Relaxed structures from a DFT study of the reaction C (adatom) + Ge (top layer) → C (top layer) + Ge (adatom) (incorporation of an adatom) on clean Ge(001)-2×1

They can include metastable forms and reference structures, such as a clean host or a free molecule. Learned potentials proposed many of the starting structures, and made any amorphous part.

A slab (CGe112H32), relaxed in r2SCAN+rVV10 with the first 64 atoms held:
145
Lattice="16.001 0 0 0 16.001 0 0 0 22.5" pbc="T T F"
H 2 0.829 6
H 6 0.829 6
H 10.001 0.829 6
H 14.001 0.829 6
H 2 3.171 6
H 6 3.171 6
H 10.001 3.171 6
H 14.001 3.171 6
H 2 4.829 6
H 6 4.829 6
H 10.001 4.829 6
H 14.001 4.829 6
H 2 7.171 6
H 6 7.171 6
H 10.001 7.171 6
H 14.001 7.171 6
H 2 8.83 6
H 6 8.83 6
H 10.001 8.83 6
H 14.001 8.83 6
H 2 11.172 6
H 6 11.172 6
H 10.001 11.172 6
H 14.001 11.172 6
H 2 12.83 6
H 6 12.83 6
H 10.001 12.83 6
H 14.001 12.83 6
H 2 15.172 6
H 6 15.172 6
H 10.001 15.172 6
H 14.001 15.172 6
Ge 2 2 7
Ge 6 2 7
Ge 10.001 2 7
Ge 14.001 2 7
Ge 2 6 7
Ge 6 6 7
Ge 10.001 6 7
Ge 14.001 6 7
Ge 2 10.001 7
Ge 6 10.001 7
Ge 10.001 10.001 7
Ge 14.001 10.001 7
Ge 2 14.001 7
Ge 6 14.001 7
Ge 10.001 14.001 7
Ge 14.001 14.001 7
Ge 0 2 8.414
Ge 4 2 8.414
Ge 8.001 2 8.414
Ge 12.001 2 8.414
Ge 0 6 8.414
Ge 4 6 8.414
Ge 8.001 6 8.414
Ge 12.001 6 8.414
Ge 0 10.001 8.414
Ge 4 10.001 8.414
Ge 8.001 10.001 8.414
Ge 12.001 10.001 8.414
Ge 0 14.001 8.414
Ge 4 14.001 8.414
Ge 8.001 14.001 8.414
Ge 12.001 14.001 8.414
Ge 4.025 0 9.829
Ge 15.939 -0.001 9.827
Ge 4.066 4.006 9.833
Ge 7.983 3.997 9.822
Ge 12.071 3.999 9.822
Ge 15.967 4.01 9.845
Ge 3.983 7.998 9.809
Ge 7.932 7.997 9.815
Ge 11.997 8.001 9.829
Ge 15.929 7.994 9.818
Ge 0.018 12.011 9.805
Ge 4.081 11.995 9.831
Ge 7.99 12.004 9.82
Ge 12.077 12.003 9.809
Ge 7.957 15.995 9.838
Ge 12.016 15.997 9.831
Ge 1.974 0.005 11.143
Ge 2.027 4.007 11.147
Ge 10.035 3.951 11.121
Ge 1.95 7.999 11.147
Ge 2.047 12.004 11.146
Ge 10.043 12.011 11.116
Ge 9.946 7.96 11.154
Ge 9.988 15.981 11.182
Ge 5.987 0.001 11.34
Ge 13.969 0.018 11.339
Ge 6.04 4.007 11.349
Ge 5.94 7.988 11.282
Ge 13.966 7.992 11.318
Ge 14.063 12.036 11.278
Ge 14.003 4.046 11.378
Ge 6.051 11.981 11.352
Ge 2.002 2.004 12.532
Ge 10.006 1.986 12.547
Ge 10.019 5.925 12.505
Ge 1.978 6.003 12.546
Ge 1.986 10.003 12.531
Ge 9.961 10.014 12.476
Ge 2.015 14.007 12.534
Ge 10.037 13.957 12.561
Ge 14.058 10.039 12.688
Ge 6.021 2.005 12.807
Ge 13.991 2.019 12.806
Ge 5.984 6.039 12.79
Ge 5.969 9.936 12.783
Ge 6.013 13.993 12.796
Ge 14.028 14 12.785
Ge 13.915 6.056 12.881
Ge 11.946 10.072 13.9
Ge 0.09 1.887 14.125
Ge 8.121 1.959 14.137
Ge 3.919 2.133 14.123
Ge 3.9 5.879 14.137
Ge 0.055 6.15 14.147
Ge 8.104 6.282 14.079
Ge 8.072 9.637 14.088
Ge 0.069 9.885 14.127
Ge 3.892 10.111 14.127
Ge 3.925 13.869 14.132
Ge 8.112 14.046 14.121
Ge 0.103 14.143 14.128
Ge 11.908 2.174 14.15
Ge 11.766 5.981 14.221
Ge 11.957 13.875 14.164
C 8.745 7.973 14.754
Ge 3.024 0.002 14.912
Ge 11.014 0.026 14.925
Ge 0.979 4.022 14.919
Ge 2.979 7.994 14.93
Ge 0.988 12.008 14.909
Ge 8.956 4.144 15.045
Ge 8.843 11.83 14.984
Ge 10.604 8.033 15.25
Ge 11.248 11.888 15.547
Ge 0.632 0.015 15.74
Ge 3.375 3.999 15.741
Ge 3.381 11.993 15.739
Ge 8.624 15.996 15.715
Ge 11.374 4.042 15.785
Ge 0.587 8.021 15.757
Ge 12.212 9.568 16.343
